Relaxed point defects in LiInI4O12 (P-1)

Each is one defect in a periodic cell, named by the atoms that it adds and removes. Nearby atoms may have rearranged, and its site needn't be the most stable one. Unless it was free, the lattice is the bulk crystal's, which may come from another functional.

One O vacancy (I16In4Li4O47, charge +2), loosely relaxed in r2SCAN+rVV10:
71
Lattice="-0.0179 -5.7777 8.562 0.1756 7.1467 8.445 -9.5616 6.4289 -0.0092" pbc="T T T"
O -6.068 4.829 0.872
O -8.283 6.207 1.704
O -3.554 3.603 1.813
I -7.237 4.848 2.274
I -0.097 1.558 2.835
I -4.903 1.482 2.939
O -5.721 6.61 3.321
O -1.185 0.227 3.386
O -1.214 2.975 3.376
O -6.026 2.709 3.639
O -3.592 4.297 4.85
O -8.387 4.394 4.956
O -8.537 7.118 5.14
O -3.782 0.628 5.156
I -9.496 5.649 5.638
I -4.637 5.606 5.56
I -2.332 2.302 6.206
I -6.95 8.736 6.223
I -7.121 2.336 6.26
O -1.234 3.659 6.808
O -5.918 7.395 6.847
O -1.317 -2.726 6.903
O -1.367 0.934 6.863
O -6.123 0.969 6.853
O -6.053 3.724 6.853
O -3.956 5.565 7.276
O -8.703 11.972 7.268
O -4.101 -0.895 7.397
O -8.926 5.615 7.414
O -3.53 2.345 7.567
O -8.125 8.806 7.597
O -8.277 2.342 7.674
Li -4.949 0.703 8.323
Li -4.408 7.273 8.382
In -9.416 10.31 8.429
Li -0.597 0.573 8.517
In -9.488 3.89 8.503
In -4.672 3.936 8.477
In -4.812 -2.515 8.595
O -1.052 5.481 9.32
O -1.303 -1.034 9.501
O -5.98 5.315 9.463
O -5.274 2.188 9.636
O -5.306 8.748 9.621
O -0.7 -4.185 9.655
O -0.442 2.206 9.671
O -3.237 4.029 10.073
O -3.351 6.771 10.053
O -8.132 10.61 10.151
O -8.255 4.035 10.267
O -3.342 0.591 10.441
I -2.273 5.485 10.671
I -2.281 -1.089 11.027
I -6.95 5.14 10.98
I -4.464 1.934 11.252
I -9.336 8.587 11.395
O -0.433 0.464 11.683
O -5.689 7.148 11.824
O -5.996 3.903 11.889
O -1.028 3.164 12.187
O -8.236 5.018 13.395
O -3.417 5.047 13.39
O -3.611 1.223 13.536
O -8.395 7.783 13.639
I -9.339 6.277 14.091
I -4.541 6.277 14.083
I -2.187 3.012 14.796
O -5.901 4.361 15.333
O -1.175 1.66 15.402
O -3.358 3.062 16.204
Li -9.393 7.791 16.968

One O vacancy (I16In4Li4O47, charge +1, atomic moments summing to 0.8 μB), loosely relaxed in r2SCAN+rVV10:
71
Lattice="-0.0179 -5.7777 8.562 0.1756 7.1467 8.445 -9.5616 6.4289 -0.0092" pbc="T T T"
O -5.997 4.787 0.88
O -8.204 6.179 1.583
O -3.444 3.383 1.697
I -7.214 4.834 2.239
I -4.887 1.504 2.919
I -0.036 1.498 2.895
O -0.994 0.012 3.359
O -5.713 6.587 3.36
O -1.147 2.742 3.597
O -5.98 2.765 3.609
O -3.576 4.372 4.833
O -8.358 4.338 4.982
O -3.78 0.621 5.145
O -8.479 7.068 5.15
I -4.652 5.624 5.574
I -9.457 5.608 5.651
I -2.343 2.342 6.202
I -6.965 8.748 6.2
I -7.093 2.296 6.284
O -1.347 0.974 6.814
O -1.222 3.694 6.778
O -1.299 -2.773 6.92
O -6.09 0.95 6.925
O -6.049 3.701 6.869
O -5.955 7.41 6.853
O -8.728 11.982 7.247
O -3.975 5.557 7.297
O -4.092 -0.911 7.383
O -8.898 5.583 7.42
O -3.488 2.392 7.612
O -8.146 8.826 7.564
O -3.361 8.799 7.601
O -8.271 2.318 7.673
Li -4.468 7.235 8.409
In -9.428 10.32 8.418
Li -4.964 0.647 8.489
Li -0.689 0.552 8.487
In -9.47 3.848 8.539
In -4.7 3.947 8.515
Li 0.123 7.101 8.451
In -4.787 -2.552 8.567
O -1.07 5.462 9.329
O -1.201 -1.089 9.43
O -5.989 5.437 9.428
O -0.46 2.217 9.642
O -5.327 8.722 9.613
O -0.68 -4.204 9.719
O -5.336 2.275 9.72
O -3.296 4.083 10.131
O -3.309 6.819 10.081
O -8.099 10.586 10.114
O -3.324 0.326 10.157
O -8.195 4.058 10.263
I -2.261 5.506 10.709
I -2.367 -1.04 10.839
I -7.046 5.355 10.912
I -4.586 2.148 11.414
I -9.371 8.59 11.375
O -0.548 0.516 11.69
O -5.714 7.2 11.84
O -6.053 4.264 11.929
O -1.018 3.241 12.149
O -3.414 5.033 13.391
O -8.274 5.065 13.363
O -3.662 1.299 13.629
O -8.447 7.805 13.626
I -9.391 6.293 14.076
I -4.538 6.271 14.078
I -2.176 2.984 14.789
O -5.912 4.367 15.319
O -1.189 1.625 15.425

One Li vacancy (I16In4Li3O48, charge -1), loosely relaxed in r2SCAN+rVV10:
71
Lattice="-0.0179 -5.7777 8.562 0.1756 7.1467 8.445 -9.5616 6.4289 -0.0092" pbc="T T T"
In -4.78 3.214 -0.005
O -3.41 3.447 1.63
O -8.171 6.177 1.723
I -7.157 4.824 2.283
I -4.799 1.486 2.921
I -0.077 1.519 2.905
O -5.675 6.461 3.328
O -1.027 0.027 3.381
O -5.87 2.737 3.659
O -1.128 2.731 3.75
O -8.361 4.318 4.905
O -3.509 4.401 4.852
O -8.486 7.034 5.144
O -3.781 0.624 5.159
I -9.465 5.564 5.612
I -4.639 5.605 5.577
I -7.034 8.731 6.236
I -7.073 2.296 6.26
I -2.267 2.305 6.283
O -5.961 3.684 6.784
O -1.341 -2.784 6.87
O -1.262 0.948 6.903
O -6.062 0.962 6.92
O -1.213 3.697 6.852
O -6.026 7.393 6.887
O -8.561 11.875 7.193
O -3.983 5.544 7.31
O -4.102 -0.928 7.36
O -8.842 5.485 7.352
O -8.239 8.783 7.599
O -3.396 8.788 7.565
O -3.453 2.336 7.673
O -8.206 2.405 7.655
In -0.004 -2.631 8.518
Li -4.768 0.658 8.535
Li 0.079 0.683 8.502
In -4.7 3.898 8.498
Li -4.633 7.137 8.465
In -9.398 10.427 8.479
O -1.194 5.392 9.343
O -5.947 5.461 9.322
O -6.004 -0.989 9.432
O -1.164 -0.986 9.397
O -0.559 2.311 9.644
O -5.299 8.726 9.638
O -5.418 2.252 9.687
O -0.839 -4.078 9.806
O -3.375 0.402 10.113
O -8.188 4.101 10.144
O -8.138 6.85 10.092
O -3.338 6.834 10.078
O -8.058 10.581 10.125
O -3.44 4.113 10.213
I -7.133 5.493 10.712
I -2.327 5.501 10.739
I -2.366 -0.935 10.762
I -4.763 2.192 11.421
I 0.064 2.233 11.383
O -5.621 7.175 11.839
O -0.912 0.76 11.852
O -5.893 3.398 12.143
O -1.04 3.476 12.092
O -8.27 5.062 13.249
O -3.533 5.06 13.336
O -8.373 7.766 13.617
O -3.729 1.338 13.671
I -9.322 6.274 14.094
I -4.6 6.311 14.077
I -2.245 2.974 14.715
O -1.231 1.62 15.274
O -5.99 4.349 15.367

One I vacancy (I15In4Li4O48, charge -5), loosely relaxed in r2SCAN+rVV10:
71
Lattice="-0.0179 -5.7777 8.562 0.1756 7.1467 8.445 -9.5616 6.4289 -0.0092" pbc="T T T"
O -5.959 4.756 0.936
O -3.412 3.447 1.585
O -8.1 6.2 1.83
I -7.122 4.793 2.353
I -0.091 1.586 2.805
I -4.695 1.516 2.915
O -5.454 6.29 3.336
O -0.989 0.064 3.35
O -1.411 2.684 3.372
O -5.7 2.844 3.63
O -8.491 4.516 4.8
O -3.424 4.354 5.089
O -3.706 0.61 5.168
O -8.637 7.198 5.166
I -0.041 -0.733 5.597
I -4.637 5.487 5.822
I -7.243 2.22 5.934
I -7.093 8.766 6.227
I -2.323 2.362 6.404
O -6.04 1.07 6.671
O -5.671 3.95 6.7
O -1.309 -2.777 6.793
O -6.106 7.41 6.857
O -1.319 0.964 7.001
O -1.286 3.713 6.976
O -8.878 5.563 7.292
O -4.189 -0.861 7.356
O -8.214 2.361 7.498
O -3.938 5.682 7.518
O -8.309 11.945 7.507
O -8.227 8.735 7.647
O -3.528 2.34 7.776
In -9.509 3.817 8.397
In -9.295 10.552 8.423
Li -9.411 7.195 8.474
Li -4.692 0.726 8.553
In -4.876 3.966 8.634
Li -5.14 6.938 8.684
O -1.139 -1.078 9.433
O -6.092 5.431 9.4
O -1.163 5.45 9.45
O -0.654 -4.278 9.601
O -0.507 2.362 9.583
O -5.27 8.731 9.655
O -5.345 2.209 9.823
O -3.326 0.361 10.03
O -8.117 3.865 9.975
O -3.368 6.831 10.184
O -3.414 4.103 10.264
O -8.341 6.641 10.339
O -8.028 10.541 10.304
I -2.351 -0.959 10.782
I -2.326 5.488 10.818
I -7.366 5.248 11.024
I 0.001 2.158 11.358
I -4.605 2.065 11.534
O -1.19 0.863 11.794
O -5.57 7.294 11.917
O -1.001 3.516 12.041
O -5.769 3.171 12.355
O -8.492 4.662 12.387
O -3.59 5.09 13.348
O -8.161 8.203 13.54
O -3.636 1.354 13.819
I -4.652 6.378 14.049
I -2.251 2.892 14.682
O -5.974 4.33 15.337
O -1.199 1.639 15.355
O -3.384 3.102 16.102
Li -9.107 7.764 16.394
In -4.635 4.594 16.973

One I vacancy (I15In4Li4O48, charge -4, atomic moments summing to 0.8 μB), loosely relaxed in r2SCAN+rVV10:
71
Lattice="-0.0179 -5.7777 8.562 0.1756 7.1467 8.445 -9.5616 6.4289 -0.0092" pbc="T T T"
O -5.982 4.727 0.866
O -3.395 3.435 1.559
O -8.136 6.13 1.651
I -7.134 4.781 2.286
I -0.044 1.555 2.781
I -4.715 1.556 2.894
O -0.975 0.048 3.315
O -5.531 6.275 3.304
O -1.302 2.706 3.374
O -5.736 2.899 3.556
O -8.49 4.497 4.777
O -3.445 4.33 5.078
O -8.619 7.187 5.137
O -3.692 0.663 5.175
I -0.021 -0.741 5.58
I -4.652 5.477 5.8
I -7.24 2.219 5.976
I -7.078 8.784 6.189
I -2.286 2.391 6.388
O -6.067 1.034 6.714
O -5.698 3.903 6.695
O -1.296 -2.802 6.804
O -6.112 7.448 6.875
O -1.276 1.01 7.001
O -1.251 3.769 6.954
O -4.147 -0.867 7.341
O -8.855 5.571 7.276
O -8.205 2.39 7.544
O -3.965 5.661 7.501
O -8.261 8.822 7.582
O -8.417 12.025 7.604
O -3.481 2.371 7.763
In -9.483 3.87 8.422
Li -4.608 0.746 8.526
Li -9.362 7.184 8.481
In -9.408 10.439 8.513
In -4.895 3.951 8.624
Li -5.184 6.917 8.662
O -1.145 -1.043 9.414
O -6.14 5.403 9.371
O -1.18 5.424 9.433
O -0.634 -4.268 9.58
O -0.511 2.27 9.641
O -5.265 8.729 9.625
O -5.352 2.187 9.802
O -3.335 0.355 10.051
O -8.19 3.89 10.097
O -3.367 6.811 10.202
O -8.027 10.522 10.198
O -3.429 4.091 10.266
O -8.325 6.644 10.384
I -2.344 -0.97 10.775
I -2.335 5.465 10.823
I -7.319 5.266 11.071
I 0.02 2.084 11.424
I -4.629 2.031 11.519
O -1.153 0.779 11.869
O -5.586 7.343 11.927
O -0.999 3.447 12.071
O -5.763 3.165 12.344
O -8.327 4.752 12.542
O -3.55 5.126 13.322
O -8.202 8.184 13.637
O -3.664 1.312 13.794
I -4.611 6.408 14.037
I -2.221 2.881 14.687
O -6.019 4.391 15.32
O -1.198 1.609 15.375
O -3.393 3.075 16.074
Li -9.241 7.963 16.542
In -4.609 4.578 16.935

One In vacancy (I16In3Li4O48, charge -3), loosely relaxed in r2SCAN+rVV10:
71
Lattice="-0.0179 -5.7777 8.562 0.1756 7.1467 8.445 -9.5616 6.4289 -0.0092" pbc="T T T"
O -0.876 1.489 1.091
O -8.212 6.137 1.541
O -3.482 3.448 1.6
I -7.193 4.824 2.2
I -0.206 1.517 2.74
I -4.796 1.567 2.879
O -5.708 6.425 3.32
O -1.075 -0.007 3.377
O -1.312 2.731 3.539
O -5.873 2.87 3.512
O -3.602 4.239 4.981
O -8.166 4.385 4.951
O -8.409 7.121 5.112
O -3.769 0.684 5.171
I -4.678 5.543 5.613
I -9.279 5.595 5.747
I -7.023 8.75 6.154
I -7.093 2.288 6.309
I -2.286 2.288 6.291
O -1.31 -2.672 6.732
O -5.97 7.451 6.825
O -6.037 0.935 6.937
O -5.997 3.664 6.89
O -1.262 3.721 6.868
O -1.268 0.974 6.95
O -4.086 -0.901 7.334
O -8.772 12.021 7.285
O -4.035 5.549 7.356
O -8.607 5.623 7.396
O -8.18 8.849 7.549
O -8.287 2.323 7.61
O -3.485 2.343 7.67
Li -9.496 1.046 8.328
Li -4.75 0.666 8.528
Li -4.669 7.119 8.476
In -9.433 10.344 8.464
In -4.718 3.906 8.573
Li 0 0.283 8.722
O -6.011 -1.01 9.383
O -1.209 -0.988 9.443
O -5.948 5.422 9.449
O -1.126 5.411 9.388
O -5.27 8.708 9.582
O -5.413 2.236 9.722
O -0.534 2.241 9.656
O -3.461 0.4 10.116
O -3.339 6.805 10.111
O -8.04 10.536 10.069
O -3.352 4.084 10.203
O -8.184 6.78 10.2
O -8.187 4.011 10.315
I -2.406 -0.953 10.743
I -7.182 5.393 10.816
I -2.283 5.507 10.782
I -4.718 2.11 11.436
I -9.434 8.615 11.374
O -0.932 0.793 11.907
O -5.638 7.311 11.879
O -0.908 3.497 12.082
O -5.777 3.353 12.206
O -3.546 5.126 13.296
O -8.412 4.986 13.421
O -3.681 1.169 13.62
O -8.388 7.69 13.594
I -9.448 6.298 14.118
I -4.605 6.371 14.064
I -2.137 3.091 14.68
O -1.134 1.705 15.298
O -5.971 4.394 15.296
O -3.371 3.063 16.045
In -4.603 4.571 16.924

One In vacancy (I16In3Li4O48, charge -2, atomic moments summing to 0.9 μB), loosely relaxed in r2SCAN+rVV10:
71
Lattice="-0.0179 -5.7777 8.562 0.1756 7.1467 8.445 -9.5616 6.4289 -0.0092" pbc="T T T"
O -0.837 1.431 1.221
O -3.459 3.447 1.632
O -8.192 6.157 1.588
I -7.184 4.815 2.215
I -0.074 1.502 2.842
I -4.816 1.559 2.885
O -5.712 6.426 3.335
O -0.945 -0.042 3.472
O -5.903 2.845 3.531
O -1.164 2.703 3.65
O -8.319 4.412 4.836
O -3.573 4.269 4.965
O -8.524 7.156 5.037
O -3.769 0.685 5.157
I -9.4 5.617 5.649
I -4.661 5.555 5.609
I -6.996 8.785 6.177
I -7.121 2.271 6.32
I -2.295 2.295 6.272
O -1.263 -2.632 6.668
O -5.98 7.449 6.832
O -6.046 0.929 6.92
O -1.288 0.949 6.899
O -6.025 3.664 6.862
O -1.239 3.699 6.851
O -4.078 -0.891 7.332
O -8.652 5.67 7.278
O -8.777 12.034 7.297
O -4.041 5.541 7.362
O -8.158 8.863 7.565
O -8.281 2.315 7.655
O -3.477 2.346 7.665
Li -9.5 1.034 8.351
In -4.749 -2.552 8.506
Li -4.75 0.665 8.528
In -4.748 3.883 8.547
Li -4.685 7.111 8.483
In -9.432 10.344 8.463
Li -0.004 0.299 8.706
O -6.019 -1.013 9.386
O -1.218 -0.985 9.402
O -5.997 5.376 9.444
O -1.146 5.395 9.371
O -0.528 2.225 9.638
O -5.265 8.718 9.577
O -5.42 2.224 9.721
O -3.451 0.405 10.134
O -3.328 6.806 10.108
O -8.063 10.555 10.083
O -3.387 4.076 10.195
O -8.205 6.737 10.199
O -8.226 3.977 10.369
I -2.379 -0.939 10.737
I -7.195 5.372 10.838
I -2.309 5.471 10.759
I -4.731 2.113 11.439
I 0.115 2.183 11.372
O -0.928 0.779 11.899
O -5.639 7.28 11.858
O -0.95 3.481 12.052
O -5.804 3.353 12.202
O -3.518 5.128 13.296
O -8.373 4.999 13.443
O -3.682 1.204 13.642
O -8.39 7.701 13.597
I -9.434 6.299 14.124
I -4.592 6.367 14.06
I -2.125 3.116 14.653
O -1.112 1.754 15.291
O -5.934 4.402 15.303
O -3.314 3.119 16.051

One interstitial O atom (I16In4Li4O49, charge -2), loosely relaxed in r2SCAN+rVV10:
73
Lattice="-0.0179 -5.7777 8.562 0.1756 7.1467 8.445 -9.5616 6.4289 -0.0092" pbc="T T T"
In -4.747 3.2 0.028
O -5.937 4.752 0.909
O -8.121 6.194 1.493
O -3.33 3.415 1.603
I -7.188 4.863 2.227
I -0.095 1.672 2.911
I -4.837 1.566 3.008
O -0.848 -0.079 3.303
O -5.638 6.488 3.392
O -5.863 2.913 3.647
O -1.443 2.479 3.81
O -8.365 4.367 4.839
O -3.476 4.443 4.885
O -3.778 0.65 5.242
O -8.495 7.085 5.174
I -9.483 5.598 5.546
I -4.634 5.618 5.614
I -7.105 2.244 6.244
I -2.361 2.36 6.329
I -7.014 8.699 6.269
O -6.033 3.637 6.795
O -1.33 1.016 6.92
O -1.258 3.739 6.895
O -1.315 -2.804 6.982
O -6.112 0.925 6.967
O -6.03 7.362 6.965
O -8.861 5.503 7.286
O -8.734 11.985 7.315
O -4.092 -0.932 7.392
O -4.032 5.517 7.36
O -8.413 2.282 7.498
O -8.235 8.79 7.614
O -3.392 8.757 7.607
O -3.532 2.412 7.73
Li -0.03 0.636 8.446
Li -4.527 0.745 8.542
In 0.118 3.917 8.519
Li 0.074 7.092 8.522
In -9.435 3.899 8.628
In -4.911 3.997 8.63
Li -4.654 7.099 8.639
O -1.318 -0.871 9.115
O -7.293 4.074 9.212
O -1.036 5.522 9.36
O -0.725 -4.226 9.713
O -5.298 2.204 9.745
O -0.564 2.268 9.69
O -5.584 5.736 9.742
O -5.297 8.752 9.709
O -8.163 6.718 9.892
O -3.278 4.184 10.122
O -8.05 10.574 10.122
O -3.365 0.382 10.233
O -3.183 6.959 10.185
I -7.22 5.33 10.551
I -2.249 -0.968 10.677
O -9.219 4.287 10.807
I -2.209 5.569 10.769
I -9.404 8.547 11.383
I -4.678 2.184 11.478
O -0.842 0.658 11.836
O -5.716 7.345 12.023
O -5.817 3.417 12.144
O -0.877 3.347 12.205
O -3.481 5.09 13.37
O -8.292 4.872 13.559
O -8.37 7.619 13.589
O -3.712 1.357 13.754
I -9.372 6.191 14.135
I -4.586 6.314 14.106
I -2.184 2.97 14.815
O -1.204 1.584 15.406
O -5.968 4.321 15.411

One interstitial O atom (I16In4Li4O49, charge -1, atomic moments summing to 0.9 μB), loosely relaxed in r2SCAN+rVV10:
73
Lattice="-0.0179 -5.7777 8.562 0.1756 7.1467 8.445 -9.5616 6.4289 -0.0092" pbc="T T T"
In -4.771 3.209 0.016
O -5.974 4.75 0.908
O -3.389 3.433 1.629
O -8.176 6.151 1.563
I -7.193 4.823 2.255
I -0.019 1.524 2.936
I -4.849 1.543 2.976
O -0.925 -0.048 3.368
O -5.685 6.509 3.37
O -5.907 2.847 3.647
O -1.22 2.614 3.744
O -3.5 4.408 4.84
O -8.4 4.331 4.886
O -3.792 0.647 5.214
O -8.517 7.048 5.175
I -9.499 5.569 5.606
I -4.624 5.612 5.582
I -7.015 8.71 6.25
I -7.129 2.264 6.286
I -2.326 2.334 6.302
O -1.324 0.983 6.93
O -6.091 3.68 6.861
O -1.248 3.716 6.886
O -6.011 7.375 6.919
O -1.329 -2.797 6.982
O -6.113 0.945 6.967
O -8.866 5.502 7.336
O -3.985 5.514 7.312
O -8.737 11.991 7.331
O -4.098 -0.927 7.388
O -8.404 2.281 7.577
O -8.226 8.784 7.605
O -3.397 8.767 7.608
O -3.534 2.396 7.669
Li -0.022 0.644 8.486
Li -4.553 0.757 8.516
Li -4.608 7.135 8.546
Li 0.075 7.091 8.513
In -9.43 10.336 8.507
In -9.476 3.888 8.627
In -4.83 3.981 8.577
O -1.279 -0.923 9.242
O -7.389 4.118 9.353
O -1.041 5.501 9.376
O -5.568 5.743 9.581
O -5.323 2.228 9.708
O -0.572 2.268 9.693
O -5.304 8.742 9.678
O -0.681 -4.222 9.752
O -8.103 6.8 9.931
O -3.291 4.145 10.118
O -8.06 10.547 10.145
O -3.386 0.405 10.199
O -3.193 6.932 10.159
I -7.094 5.475 10.598
I -2.329 -0.949 10.73
O -8.955 4.276 10.834
I -2.243 5.533 10.755
I 0.124 2.131 11.407
I -4.721 2.201 11.453
O -0.829 0.631 11.832
O -5.701 7.278 11.946
O -5.855 3.448 12.104
O -0.955 3.336 12.198
O -3.497 5.08 13.366
O -8.259 4.933 13.54
O -8.392 7.674 13.62
O -3.694 1.336 13.704
I -9.364 6.217 14.144
I -4.593 6.312 14.102
I -2.195 2.969 14.81
O -1.212 1.595 15.419
O -5.974 4.333 15.388

One interstitial Li atom (I16In4Li5O48, charge +1), loosely relaxed in r2SCAN+rVV10:
73
Lattice="-0.0179 -5.7777 8.562 0.1756 7.1467 8.445 -9.5616 6.4289 -0.0092" pbc="T T T"
O -6.037 4.7 0.86
O -3.488 3.396 1.66
O -8.146 6.149 1.671
I -7.167 4.771 2.287
I -4.873 1.442 2.896
I -0.051 1.474 2.885
O -0.957 -0.044 3.357
O -5.699 6.445 3.359
O -1.211 2.686 3.555
O -5.942 2.677 3.67
O -8.294 4.439 4.947
O -3.524 4.443 4.868
O -3.793 0.649 5.172
O -8.578 7.165 5.191
I -9.462 5.626 5.647
I -4.614 5.659 5.638
I -7.067 8.8 6.16
I -7.068 2.335 6.278
I -2.315 2.312 6.275
O -1.226 -2.782 6.803
O -1.2 3.673 6.828
O -6.118 7.418 6.828
O -1.343 0.944 6.916
O -6.093 0.969 6.917
O -6.002 3.717 6.869
O -8.74 12 7.307
O -4.098 -0.93 7.384
O -8.865 5.567 7.405
O -3.911 5.551 7.359
O -8.243 2.37 7.683
O -3.483 2.378 7.675
O -8.123 8.874 7.655
Li -2.642 6.928 8.269
In -4.634 10.308 8.418
In 0.009 -2.561 8.546
Li -4.669 0.697 8.531
In 0.115 3.92 8.507
Li -0.379 0.563 8.583
Li -8.976 0.758 8.55
In -4.687 3.947 8.563
Li -6.497 7.25 8.694
O -1.23 5.405 9.318
O -1.259 -1.039 9.41
O -6.029 5.403 9.416
O -5.415 8.705 9.628
O -0.645 -4.267 9.68
O -5.416 2.257 9.705
O -0.584 2.26 9.692
O -8.065 6.817 10.14
O -3.417 0.364 10.158
O -3.234 6.821 10.16
O -8.148 10.581 10.191
O -8.284 4.086 10.267
O -3.43 4.114 10.295
I -2.442 -0.998 10.808
I -2.272 5.452 10.829
I -7.163 5.419 10.856
I -4.78 2.168 11.442
I 0.094 2.166 11.418
O -5.639 7.095 11.819
O -0.857 0.668 11.871
O -5.908 3.391 12.16
O -1.005 3.4 12.159
O -8.334 5.085 13.399
O -3.461 5.075 13.372
O -3.716 1.391 13.721
O -8.48 7.815 13.688
I -9.432 6.32 14.14
I -4.574 6.308 14.097
I -2.206 3.049 14.675
O -5.904 4.345 15.248
O -1.305 1.642 15.373
O -3.307 3.068 16.142

One interstitial I atom (I17In4Li4O48, charge +5), loosely relaxed in r2SCAN+rVV10:
73
Lattice="-0.0179 -5.7777 8.562 0.1756 7.1467 8.445 -9.5616 6.4289 -0.0092" pbc="T T T"
O -6.127 4.783 0.815
O -8.311 6.166 1.589
O -3.685 3.885 1.986
I -7.279 4.859 2.236
I -0.294 1.455 2.859
O -1.178 -0.075 3.297
O -5.708 6.331 3.339
I -4.206 2.677 3.407
O -1.504 2.667 3.478
O -5.915 3.093 3.712
O -3.665 4.074 4.717
O -8.403 4.263 4.928
O -8.495 7.011 5.133
O -3.741 0.643 5.152
I -9.455 5.544 5.65
I -4.806 5.578 5.589
I -7.05 8.654 6.13
I -7.145 2.31 6.261
I -2.226 2.207 6.387
O -5.927 7.285 6.597
O -1.172 3.673 6.827
O -1.336 -2.742 6.883
O -6.143 0.945 6.864
O -6.067 3.685 6.864
O -1.196 0.895 7.026
O -8.723 11.986 7.137
O -4.015 5.36 7.244
O -4.148 -0.893 7.355
O -8.794 5.461 7.388
O -3.434 2.291 7.737
O -8.31 2.356 7.666
O -8.031 8.631 7.68
Li -2.464 6.462 8.065
In -9.289 10.31 8.331
Li -9.182 0.769 8.438
Li -4.988 0.63 8.514
In -4.759 3.766 8.533
Li -9.394 7.069 8.464
In -0.003 -2.553 8.577
O -1.249 5.294 9.33
O -1.244 -0.921 9.45
O -0.798 -4.232 9.634
O -0.442 2.247 9.583
O -5.546 2.199 9.748
O -6.028 5.213 9.708
O -3.509 6.64 9.727
I -5.254 7.193 9.725
O -4.793 9.049 9.977
O -3.309 0.674 10.15
O -8.128 10.529 10.093
O -3.397 3.916 10.238
O -8.384 4.034 10.38
O -8.187 6.746 10.462
I -2.233 -0.523 10.901
I -2.215 5.155 10.86
I -7.352 5.283 11.187
I -9.413 8.79 11.283
I -4.883 2.129 11.466
O -5.564 7.094 11.498
O -1.022 3.808 11.8
O -1.065 1.09 11.865
O -6.072 3.26 12.247
O -8.639 5.132 13.106
O -3.43 5.023 13.39
O -3.596 0.994 13.602
O -8.576 7.847 13.571
I -4.53 6.323 14.031
I -0.01 -0.025 14.069
I -2.244 3.064 14.754
O -5.976 4.254 15.263
O -1.289 1.652 15.422
O -3.411 3.073 16.145
In -4.708 4.648 16.928

One interstitial I atom (I17In4Li4O48, charge +4, atomic moments summing to 0.8 μB), loosely relaxed in r2SCAN+rVV10:
73
Lattice="-0.0179 -5.7777 8.562 0.1756 7.1467 8.445 -9.5616 6.4289 -0.0092" pbc="T T T"
O -8.322 6.206 1.607
O -3.73 3.857 1.909
I -7.26 4.904 2.23
I -0.288 1.459 2.862
O -1.164 -0.076 3.327
I -4.265 2.656 3.315
O -5.704 6.414 3.339
O -1.508 2.652 3.492
O -5.948 3.074 3.727
O -3.677 4.037 4.62
O -8.256 4.383 4.942
O -3.829 0.737 5.102
O -8.54 7.096 5.172
I -4.775 5.551 5.51
I -9.412 5.567 5.662
I -7.044 8.685 6.167
I -7.15 2.322 6.283
I -2.227 2.195 6.406
O -5.911 7.301 6.617
O -1.263 -2.729 6.813
O -6.147 0.951 6.873
O -1.178 3.638 6.896
O -6.057 3.681 6.87
O -1.23 0.866 7.058
O -3.911 5.265 7.104
O -4.144 -0.822 7.293
O -8.741 11.962 7.274
O -8.786 5.481 7.412
O -8.314 2.347 7.686
O -3.453 2.272 7.742
O -8.043 8.683 7.704
Li -2.523 6.533 8.01
In -4.851 -2.417 8.468
Li -4.978 0.694 8.469
Li -9.198 0.774 8.477
In -4.695 3.829 8.524
In -9.385 10.316 8.49
In -0.027 -2.56 8.568
Li 0.078 0.639 8.552
O -6.163 -0.937 9.34
O -1.334 5.397 9.287
O -1.244 -0.946 9.436
O -3.805 6.731 9.368
O -0.821 -4.244 9.645
O -6.115 5.155 9.583
I -5.492 7.277 9.613
O -5.48 2.219 9.721
O -0.474 2.272 9.753
O -4.999 9.109 9.915
O -3.214 0.694 10.212
O -8.144 10.597 10.179
O -3.467 4.018 10.292
O -8.141 6.633 10.324
O -8.417 3.945 10.372
I -2.171 -0.554 10.931
I -2.245 5.291 10.886
I -7.307 5.197 11.085
I -4.827 2.181 11.442
O -5.61 7.035 11.414
I -9.304 8.649 11.441
O -0.81 0.693 11.841
O -6.026 3.344 12.168
O -0.86 3.341 12.3
O -8.52 4.976 13.328
O -3.426 5.131 13.324
O -3.568 0.969 13.535
O -8.493 7.712 13.62
I -4.564 6.382 13.983
I 0.066 -0.157 14.152
I -2.23 3.106 14.716
O -5.949 4.277 15.267
O -1.325 1.683 15.389
O -3.359 3.211 16.138

One interstitial In atom (I16In5Li4O48, charge +3), loosely relaxed in r2SCAN+rVV10:
73
Lattice="-0.0179 -5.7777 8.562 0.1756 7.1467 8.445 -9.5616 6.4289 -0.0092" pbc="T T T"
O -6.213 4.684 0.876
O -3.626 3.522 1.853
O -8.099 6.11 1.869
I -7.172 4.638 2.501
I -0.096 1.534 2.89
I -4.805 1.412 2.954
O -5.702 6.28 3.254
O -1.01 0.025 3.369
O -1.197 2.762 3.626
O -5.984 2.551 3.794
O -8.35 4.584 4.75
O -3.44 4.5 4.914
O -3.756 0.702 5.189
O -8.62 7.27 5.185
I -9.517 5.737 5.59
I -4.62 5.69 5.6
I -7.165 2.497 6.037
I -2.218 2.448 6.207
I -6.985 8.851 6.242
O -5.924 3.687 6.647
O -1.141 -2.811 6.706
O -6.239 1.024 6.669
O -1.041 3.752 6.762
O -1.346 1.011 6.898
O -6.078 7.435 6.872
O -8.811 5.544 7.295
O -4.025 -0.869 7.419
O -4.033 5.618 7.356
O -8.117 2.456 7.667
O -3.323 2.462 7.669
O -8.117 8.934 7.68
Li -2.701 0.509 8.337
In -4.734 3.856 8.447
In -0.043 -2.521 8.505
Li -5.136 7.013 8.546
Li -8.908 7.281 8.451
In -9.423 10.43 8.528
In -4.735 -2.533 8.613
In -7.169 0.684 8.555
Li -1.818 7.333 8.661
O -1.409 -1.079 9.336
O -6.021 5.368 9.3
O -1.258 5.402 9.333
O -5.634 2.149 9.562
O -0.551 2.23 9.618
O -0.755 -4.182 9.703
O -5.335 8.749 9.694
O -8.067 6.855 10.134
O -3.248 6.852 10.071
O -3.309 0.434 10.199
O -8.307 4.124 10.18
O -3.55 4.111 10.222
O -8.23 10.592 10.332
I -7.146 5.44 10.745
I -2.382 5.419 10.781
I -2.398 -0.968 10.883
I -4.896 2.063 11.322
I 0.01 2.175 11.383
O -5.512 7.014 11.8
O -0.829 0.636 11.919
O -1.18 3.37 12.047
O -6.034 3.228 12.085
O -3.368 5.111 13.386
O -8.118 5.289 13.465
O -3.799 1.454 13.628
O -8.463 8.014 13.726
I -4.483 6.332 14.113
I -9.27 6.444 14.22
I -2.213 3.051 14.68
O -1.306 1.644 15.36
O -5.843 4.39 15.363
O -8.541 6.365 15.983
O -3.208 3.162 16.221
